Relaxed structures: Mo2C on AlAs(001)

The contact is strained to fit the semiconductor's face, in one or more orientations, and the learned potential PET-MAD chose the terminations. DFT then relaxed each cell, with the semiconductor's middle held.

A periodic cell with two interfaces (Al55As50C42Mo91), relaxed in r2SCAN:
238
Lattice="4.0138 8.0275 0 -12.0413 4.0138 0 -0.0193 -4.0082 35.5633" pbc="T T T"
As -4.014 2.007 0
As 0 2.007 0
As -8.027 6.021 0
As -4.014 6.021 0
As 0 6.021 0
As -8.027 10.034 0
As -4.014 10.034 0
Al -6.021 2.007 1.419
Al -2.007 2.007 1.419
Al -10.034 6.021 1.419
Al -6.021 6.021 1.419
Al -2.007 6.021 1.419
Al 2.007 6.021 1.419
Al -6.021 10.034 1.419
As -10.034 4.014 2.838
As -6.021 4.014 2.838
As -2.007 4.014 2.838
As 2.007 4.014 2.838
As -6.021 8.028 2.838
As -2.007 8.028 2.838
As 2.007 8.028 2.838
Al 0 0 4.257
Al -8.027 4.014 4.257
Al -4.014 4.014 4.257
Al 0 4.014 4.257
Al -8.027 8.027 4.257
Al -4.014 8.027 4.257
Al 0 8.027 4.257
As 0.043 2.02 5.611
As -8.112 6.054 5.637
As -3.965 1.991 5.721
As -4.029 6.046 5.688
As 0.035 5.999 5.693
As -8.072 10.006 5.693
As -3.936 10.011 5.748
Al -6.105 6.295 6.997
Al -1.871 1.866 7.087
Al -2 5.814 7.057
Al -10.087 6.141 7.129
Al -6.028 10.113 7.055
Al 1.998 5.921 7.242
Al -5.901 2.152 7.266
As -6.416 4.357 8.306
As -1.676 -0.087 8.537
As -1.746 3.858 8.473
As -10.454 4.101 8.479
As -6.329 8.175 8.616
As -1.574 7.61 8.681
As 2.021 3.943 8.812
As -4.459 2.216 9.391
Al -8.343 4.717 9.766
Al -3.38 6.06 9.768
Al -9.789 2.301 10.002
Al -0.141 4.732 10.123
Al -2.978 8.737 10.297
Mo -8.146 8.365 10.535
Mo -0.126 -0.499 10.643
Mo -3.015 0.42 10.59
Mo -5.415 4.411 10.675
Mo -2.921 3.555 10.823
Mo -5.366 7.425 10.93
C 0.71 1.257 11.149
C -1.965 5.307 11.194
C -4.626 9.267 11.292
Mo 1.615 3.096 11.431
Mo -1.038 7.109 11.494
Mo -7.739 3.021 11.702
Mo -5.18 1.98 11.896
Mo 1.574 6.031 11.9
Mo -7.767 6.124 11.951
C -8.393 9.864 11.967
C -3.006 1.842 12.061
C -5.685 5.82 12.183
Mo -0.893 1.667 12.428
Mo -6.32 9.757 12.548
Mo -3.566 5.73 12.571
Mo -10.216 4.498 12.755
Mo -0.835 4.471 12.818
Mo -3.501 8.455 12.975
C 1.308 4.339 13.071
C -5.384 0.336 13.161
C -8.108 4.45 13.158
Mo -3.285 0.269 13.502
Mo -8.634 8.29 13.457
Mo -5.97 4.271 13.55
Mo -0.555 -0.944 13.749
Mo -3.226 3.045 13.828
Mo -5.898 7.085 13.897
C 0.241 0.95 14.056
C -2.406 4.93 14.144
C -5.143 9.001 14.168
Mo 1.094 2.811 14.475
Mo -8.322 2.851 14.501
Mo -1.585 6.82 14.508
Mo 1.087 5.689 14.709
Mo -5.596 1.665 14.803
Mo -8.288 5.719 14.802
C -2.118 -0.47 15.12
C -4.789 3.543 15.168
C -7.505 7.604 15.156
Mo -1.346 1.437 15.371
Mo -4.024 5.444 15.409
Mo -6.745 9.493 15.4
Mo -10.652 4.304 15.769
Mo -1.248 4.275 15.773
Mo -3.944 8.328 15.796
C -8.548 4.133 16.124
C 0.843 4.125 16.087
C -1.831 8.125 16.126
Mo -3.729 -0.002 16.438
Mo -6.429 3.996 16.445
Mo -9.112 8.018 16.447
Mo -0.998 -1.202 16.757
Mo -3.655 2.794 16.789
Mo -6.342 6.817 16.783
C -10.928 2.711 17.099
C -1.543 2.676 17.085
C -4.229 6.709 17.088
Mo 0.563 2.525 17.426
Mo -2.123 6.53 17.428
Mo -8.827 2.551 17.461
Mo -6.061 1.368 17.801
Mo -8.753 5.403 17.792
Mo 0.635 5.379 17.788
C -2.597 -0.75 18.067
C -5.279 3.262 18.075
C -7.962 7.294 18.076
Mo -4.482 5.144 18.44
Mo -7.138 9.168 18.443
Mo -1.784 1.129 18.458
Mo 0.891 -0.015 18.728
Mo -1.77 3.984 18.704
Mo -4.463 8.013 18.714
C -7.651 1.852 19.108
C 1.703 1.851 19.119
C -0.96 5.862 19.094
Mo -4.198 -0.273 19.367
Mo -6.874 3.741 19.388
Mo 2.474 3.748 19.374
Mo -4.116 2.615 19.745
Mo -6.805 6.601 19.732
Mo -1.441 -1.39 19.757
C -11.389 2.445 20.084
C -2.014 2.443 20.078
C -4.702 6.45 20.054
Mo -9.275 2.32 20.388
Mo 0.083 2.301 20.424
Mo -2.588 6.317 20.377
Mo -6.514 1.113 20.733
Mo -9.197 5.107 20.747
Mo 0.177 5.092 20.721
C -4.382 1.019 21.029
C 2.284 5.037 21.031
C -7.087 5.025 21.065
Mo -2.263 0.858 21.417
Mo -4.978 4.856 21.375
Mo -7.634 8.867 21.38
Mo -4.938 7.727 21.713
Mo 0.427 -0.341 21.812
Mo -2.25 3.693 21.775
C -8.11 1.559 22.03
C -1.424 5.565 22.015
C 1.268 1.516 22.079
Mo -4.586 -0.586 22.313
Mo 2.075 3.43 22.308
Mo -7.326 3.449 22.403
Mo -1.982 -1.709 22.638
Mo -4.667 2.282 22.658
Mo -7.316 6.279 22.735
C -6.497 8.187 23.036
C -1.166 0.179 23.143
C -3.918 4.216 23.056
Mo -3.061 6.118 23.211
Mo -9.772 2.094 23.255
Mo -0.356 2.097 23.317
Mo -6.927 0.776 23.592
Mo -0.26 4.778 23.598
Mo -9.687 4.768 23.727
C -4.862 0.648 24.006
C 1.81 4.693 23.961
C -7.603 4.741 24.176
Mo -8.143 8.659 24.218
Mo -2.812 0.709 24.397
Mo -5.483 4.771 24.444
Mo -2.803 3.425 24.546
Mo -5.457 7.306 24.607
Mo -0.082 -0.499 24.778
Al -4.974 -1.111 25.022
Al -7.801 2.826 25.025
Al 1.632 2.947 25.029
Al -2.326 -2.041 25.5
Al -5.191 1.989 25.516
Mo -7.772 6.301 25.527
Al -3.371 5.985 25.799
Al -10.258 1.879 25.852
Al -0.965 2.124 25.878
As -10.091 4.235 26.719
As -2.006 0.075 26.924
As -6.065 4.065 26.934
As -5.944 0.029 27.093
As -2.126 4.09 27.063
As -5.987 7.841 27.118
As 1.968 4.12 27.173
Al -8.113 4.008 28.298
Al 0.053 0.069 28.351
Al -3.999 -0.061 28.524
Al -7.985 -0.049 28.516
Al -4.102 3.944 28.482
Al -0.082 4.003 28.49
Al -8.035 8.014 28.502
As -0.002 -1.953 29.832
As -8.053 2.036 29.832
As -4.031 1.965 29.905
As -0.035 1.994 29.888
As -8.061 5.97 29.861
As -4.028 5.968 29.907
As -0.008 5.984 29.922
Al -2.026 -2.001 31.306
Al -10.054 2.012 31.306
Al -6.04 2.012 31.306
Al -2.026 2.012 31.306
Al 1.988 2.012 31.306
Al -6.04 6.026 31.306
Al -2.026 6.026 31.306
As -10.054 0.006 32.725
As -6.04 0.006 32.725
As -2.026 0.006 32.725
As -10.054 4.019 32.725
As -6.04 4.019 32.725
As -2.026 4.019 32.725
As 1.988 4.019 32.725
Al -8.047 0.006 34.144
Al -4.033 0.006 34.144
Al -0.019 0.006 34.144
Al -8.047 4.019 34.144
Al -4.033 4.019 34.144
Al -0.019 4.019 34.144
Al -8.047 8.033 34.144

A periodic cell with two interfaces (Al48As55C32Mo70), relaxed in r2SCAN:
205
Lattice="8.0275 0 0 0 12.0413 0 -1.7725 -5.2584 37.7622" pbc="T T T"
As 0 2.007 0
As 4.014 2.007 0
As 0 6.021 0
As 4.014 6.021 0
As 0 10.034 0
As 4.014 10.034 0
Al 2.007 2.007 1.419
Al 6.021 2.007 1.419
Al 2.007 6.021 1.419
Al 6.021 6.021 1.419
Al 2.007 10.034 1.419
Al 6.021 10.034 1.419
As 2.007 0 2.838
As 6.021 0 2.838
As 2.007 4.014 2.838
As 6.021 4.014 2.838
As 2.007 8.027 2.838
As 6.021 8.027 2.838
Al 0 0 4.257
Al 4.014 0 4.257
Al 0 4.014 4.257
Al 4.014 4.014 4.257
Al 0 8.027 4.257
Al 4.014 8.027 4.257
As 0.034 10.036 5.627
As -0.066 2.026 5.702
As 3.978 2.002 5.673
As -0.017 6.016 5.728
As 4.032 6.018 5.681
As 4.033 10.048 5.661
Al 6.075 10.048 7.02
Al 2.012 10.072 7.049
Al 1.967 1.995 7.087
Al 2.037 5.988 7.109
Al 5.934 2.122 7.156
Al 5.987 5.956 7.186
As 6.027 0.009 8.407
As 2.159 8.091 8.443
As 1.982 3.961 8.517
As 6.121 8.075 8.489
As 1.887 -0.016 8.55
As 5.696 4.044 8.755
Al 4.001 0.01 9.767
Al -0.119 3.901 9.772
Al 0.145 8.063 9.823
Al 4.159 8.509 9.872
Al -0.145 0.047 10.019
Al 3.499 4.037 10.526
As 0.308 5.892 11.144
As 4.389 1.718 11.387
As 0.168 2.093 11.524
As 0.009 10.112 11.515
As 4.602 -1.608 11.623
As 3.746 7.268 11.871
Mo 1.196 8.064 12.3
Mo 6.454 0.252 12.65
Mo 2.319 5.337 12.693
Mo 2.337 2.782 12.915
Mo 6.192 8.864 12.961
Mo 3.697 0.141 13.417
Mo -0.37 6.062 13.532
Mo 7.186 3.159 13.719
C 5.972 4.893 13.737
Mo 3.295 9.329 13.659
C 2.044 -1.013 13.792
C -0.043 8.032 13.905
C 3.946 2.097 14.012
Mo 0.817 0.64 14.117
Mo 4.749 6.65 14.156
Mo 0.37 9.989 14.389
C 7.1 -0.291 14.581
C 1.047 2.65 14.573
Mo 4.389 3.978 14.602
C 3.042 5.655 14.662
C 5.084 8.657 14.667
Mo 1.792 7.385 14.933
Mo 5.447 -1.368 15.03
Mo 5.654 1.431 14.961
Mo 1.309 4.613 15.137
Mo 2.743 1.927 15.728
Mo 6.844 7.941 15.694
Mo 2.588 -0.798 15.922
Mo 6.55 5.261 15.948
Mo -0.065 2.561 16.406
Mo 3.998 8.598 16.427
Mo -0.356 -0.239 16.671
Mo 3.6 5.796 16.723
C 4.35 -1.482 16.916
C 6.305 1.45 16.956
C 0.252 4.511 16.965
C 2.306 7.507 16.968
Mo 4.994 3.207 17.15
Mo 1.008 9.218 17.083
Mo 4.646 0.443 17.593
Mo 0.656 6.456 17.565
C 1.429 -0.9 17.7
C 5.408 5.139 17.732
C -0.614 8.181 17.736
C 3.36 2.155 17.753
Mo 6.106 -2.137 17.934
Mo 2.071 3.864 17.939
Mo 1.682 1.063 18.226
Mo 5.72 7.109 18.228
Mo 3.15 -1.622 18.747
Mo 7.127 4.389 18.731
Mo 6.929 1.643 18.945
Mo 2.924 7.709 18.993
Mo 0.33 -1.015 19.519
Mo 4.282 5.035 19.512
Mo 3.923 2.219 19.782
Mo -0.085 8.247 19.796
C 6.645 -2.054 19.995
C 0.614 0.942 20.045
C 2.599 3.949 19.978
C 4.625 6.995 20.048
Mo 5.331 -0.364 20.133
Mo 1.322 5.669 20.183
Mo 0.973 2.896 20.618
C 5.75 1.593 20.729
Mo 5.06 8.917 20.66
C 3.746 -1.419 20.848
C -0.33 4.613 20.765
C 1.734 7.599 20.75
Mo 2.436 0.336 21.009
Mo 6.406 6.338 21.046
Mo 2.063 -2.512 21.255
Mo 5.995 3.57 21.294
Mo -0.606 0.86 21.803
Mo 3.443 6.812 21.82
Mo -0.694 -1.859 22.031
Mo 3.171 4.162 22.005
Mo 4.626 1.463 22.515
Mo 0.623 7.517 22.585
Mo 0.221 4.709 22.792
Mo 4.298 -1.343 22.949
C 1.034 -2.41 23.064
C 2.93 0.342 23.088
C 4.887 3.399 23.119
C -1.027 6.405 23.117
Mo 1.608 2.06 23.157
Mo 5.697 8.1 23.266
Mo 5.298 5.347 23.568
C 6.106 -2.026 23.826
C 0.022 1.072 23.841
C 1.984 3.998 23.767
C 4.084 7.056 23.938
Mo 2.799 8.71 23.88
Mo 1.441 -0.528 24.209
Mo 6.465 -0.09 24.201
Mo 6.571 2.675 24.24
Mo 2.329 5.976 24.309
Mo -0.199 -2.744 24.715
Mo 3.625 3.379 24.865
Mo 3.982 0.777 24.973
Mo -0.378 6.543 25.045
Mo 0.725 3.833 25.405
As 3.36 -1.581 25.607
As 6.205 4.59 25.99
As 1.669 7.921 26.056
As 1.804 1.4 26.193
As 6.191 1.124 26.376
As 6.195 8.202 26.442
As 2.645 4.983 26.633
Al 4.074 -3.206 27.53
Al 4.016 0.858 27.722
Al 0.064 -3.251 27.787
Al 0.378 4.807 27.845
Al 0.12 0.839 27.88
Al 4.605 4.752 27.967
As 4.195 -1.231 29.106
As 0.219 -1.231 29.19
As 4.305 6.879 29.192
As 4.256 2.741 29.3
As 0.195 2.824 29.323
As 0.269 6.806 29.27
Al 2.245 -1.247 30.621
Al 6.201 -1.235 30.592
Al 2.304 6.768 30.646
Al 2.23 2.792 30.701
Al 6.241 2.761 30.743
Al 6.271 6.835 30.666
As 2.248 -3.25 32.062
As 6.256 -3.21 32.077
As 6.253 0.728 32.09
As 2.242 0.75 32.072
As 2.247 4.791 32.102
As 6.243 4.81 32.088
Al 0.234 -3.252 33.505
Al 4.248 -3.252 33.505
Al 0.234 0.762 33.505
Al 4.248 0.762 33.505
Al 0.234 4.776 33.505
Al 4.248 4.776 33.505
As 0.234 -1.245 34.924
As 4.248 -1.245 34.924
As 0.234 2.769 34.924
As 4.248 2.769 34.924
As 0.234 6.783 34.924
As 4.248 6.783 34.924
Al 2.241 -1.245 36.343
Al 6.255 -1.245 36.343
Al 2.241 2.769 36.343
Al 6.255 2.769 36.343
Al 2.241 6.783 36.343
Al 6.255 6.783 36.343
